Relaxed crystal structures

CoMnFe2N4 (I-42m), relaxed in r2SCAN:
{"group": "I-42m", "cell": {"a": 4.4, "c": 8.719}, "sites": [["Mn", "2a", 0, 0, 0], ["Co", "2b", 0, 0, 0.5], ["Fe", "4d", 0, 0.5, 0.25], ["N", "8i", 0.2448, 0.2448, 0.123]]}

Fe2AsP (P21/c), relaxed in r2SCAN:
{"group": "P2_1/c", "cell": {"a": 6.398, "b": 5.333, "c": 6.694, "beta": 118.24}, "sites": [["Fe", "4e", 0.2465, 0.0064, 0.2082], ["Fe", "4e", 0.2902, 0.4984, 0.3013], ["As", "4e", 0.0898, 0.6997, 0.926], ["P", "4e", 0.4125, 0.2011, 0.5706]]}

FeCoGeAs (P21/c), relaxed in r2SCAN:
{"group": "P2_1/c", "cell": {"a": 6.493, "b": 5.442, "c": 6.882, "beta": 117.9}, "sites": [["Fe", "4e", 0.2176, 0.0024, 0.1964], ["Co", "4e", 0.2664, 0.5023, 0.2935], ["As", "4e", 0.0936, 0.6999, 0.9287], ["Ge", "4e", 0.4145, 0.1974, 0.5698]]}

FeSb (Cmcm), relaxed in r2SCAN:
{"group": "Cmcm", "cell": {"a": 4.044, "b": 7.152, "c": 5.107}, "sites": [["Fe", "4a", 0, 0, 0], ["Sb", "4c", 0, 0.3313, 0.25]]}

Fe2AsS3 (P21), relaxed in r2SCAN:
{"group": "P2_1", "cell": {"a": 5.686, "b": 5.543, "c": 5.676, "beta": 108.54}, "sites": [["Fe", "2a", 0.7293, -0.007, 0.9776], ["Fe", "2a", 0.2665, 0, 0.5241], ["As", "2a", 0.8536, 0.3708, 0.8906], ["S", "2a", 0.3487, 0.3698, 0.4091], ["S", "2a", 0.6531, 0.6258, 0.0824], ["S", "2a", 0.1535, 0.6232, 0.6136]]}

Fe3AsP2 (P21/c), relaxed in r2SCAN:
{"group": "P2_1/c", "cell": {"a": 9.461, "b": 5.274, "c": 6.627, "beta": 118.17}, "sites": [["Fe", "4e", 0.1664, 0.0061, 0.2076], ["Fe", "4e", 0.1971, 0.4983, 0.3033], ["Fe", "4e", 0.4848, 0.0014, 0.2044], ["As", "4e", 0.0604, 0.6984, 0.9256], ["P", "4e", 0.28, 0.1974, 0.5713], ["P", "4e", 0.3978, 0.6973, 0.9326]]}
